Relaxed structures: P63/mmc BaAgSb(10-10) on Fm-3m BaSe(100)

1 cell of BaAgSb(10-10) on 2 of BaSe(100), with [1-210] along [011]; the film is strained by +1.5% and −3.5% in the plane and +0.9% along its normal. The learned potential PET-MAD placed the film on the substrate, for up to three pairs of terminations. DFT then relaxed up to 6 Å on each side of the interface, with the rest of the substrate held and the rest of the film rigid, and the same atoms of each slab alone.

The interface (12 Ag, 24 Ba, 12 Sb and 12 Se atoms), relaxed in r2SCAN+rVV10:
60
Lattice="4.6734 0 0 0 9.3468 0 0 0 60.48" pbc="T T F"
Se 0.002 0.005 7.717
Ba 2.339 2.341 7.74
Se 0.002 4.679 7.717
Ba 2.339 7.014 7.74
Ba 0.003 0.005 10.969
Se 2.338 2.343 10.975
Ba 0.003 4.679 10.969
Se 2.338 7.017 10.975
Se 0 0 14.29
Ba 2.337 2.337 14.29
Se 0 4.673 14.29
Ba 2.337 7.01 14.29
Ba 0 0 17.595
Se 2.337 2.337 17.595
Ba 0 4.673 17.595
Se 2.337 7.01 17.595
Ba 2.338 7.007 20.798
Se 0.002 0.012 20.934
Se 0.002 4.656 20.934
Ba 2.339 2.334 20.989
Se 2.34 7.008 23.866
Ba 0.004 4.7 24.281
Ba 0.004 9.312 24.28
Se 2.341 2.332 24.389
Ag 2.351 6.987 26.409
Sb 0.014 6.976 27.682
Ba 2.351 4.649 29.089
Ba 2.351 9.302 29.097
Sb 0.015 2.304 30.372
Ag 0.014 6.973 30.448
Ag 2.352 2.305 31.882
Sb 2.351 6.976 31.873
Ba 0.014 4.638 33.275
Ba 0.015 9.315 33.272
Sb 2.352 2.303 34.681
Ag 2.351 6.976 34.658
Ag 0.015 2.303 36.123
Sb 0.014 6.977 36.1
Ba 2.351 4.638 37.509
Ba 2.352 9.315 37.506
Sb 0.015 2.303 38.915
Ag 0.014 6.976 38.892
Sb 2.351 6.977 40.334
Ag 2.352 2.303 40.357
Ba 0.014 4.638 41.743
Ba 0.015 9.315 41.74
Sb 2.352 2.303 43.149
Ag 2.351 6.976 43.127
Ag 0.015 2.303 44.591
Sb 0.014 6.977 44.568
Ba 2.351 4.638 45.977
Ba 2.352 9.315 45.974
Ag 0.019 6.976 47.347
Sb 0.015 2.303 47.385
Ag 2.353 2.304 48.815
Sb 2.354 6.974 48.88
Ba 0.015 4.635 50.131
Ba 0.02 9.316 50.129
Sb 2.355 2.296 51.598
Ag 0.017 2.298 52.767

The strained slab of P63/mmc BaAgSb(10-10) alone (12 Ag, 12 Ba and 12 Sb atoms), relaxed in r2SCAN+rVV10:
36
Lattice="4.6734 0 0 0 9.3468 0 0 0 40.32" pbc="T T F"
Ag 2.352 6.983 7.058
Sb 0.015 6.973 8.202
Ba 2.352 4.652 9.633
Ba 2.352 9.301 9.635
Sb 0.016 2.304 10.919
Ag 0.016 6.978 10.969
Ag 2.353 2.305 12.419
Sb 2.352 6.978 12.404
Ba 0.014 4.641 13.808
Ba 0.015 9.317 13.806
Sb 2.352 2.305 15.215
Ag 2.351 6.978 15.192
Sb 0.015 6.98 16.633
Ag 0.015 2.306 16.656
Ba 2.351 4.641 18.042
Ba 2.352 9.317 18.04
Sb 0.015 2.305 19.449
Ag 0.015 6.978 19.426
Ag 2.352 2.306 20.89
Sb 2.351 6.98 20.867
Ba 0.014 4.641 22.276
Ba 0.015 9.317 22.274
Sb 2.352 2.305 23.683
Ag 2.351 6.978 23.66
Ag 0.015 2.306 25.124
Sb 0.015 6.98 25.101
Ba 2.351 4.641 26.51
Ba 2.352 9.317 26.508
Sb 0.016 2.305 27.919
Ag 0.02 6.979 27.881
Ag 2.353 2.306 29.348
Sb 2.355 6.977 29.414
Ba 0.015 4.637 30.664
Ba 0.02 9.319 30.662
Sb 2.355 2.298 32.132
Ag 0.017 2.3 33.301
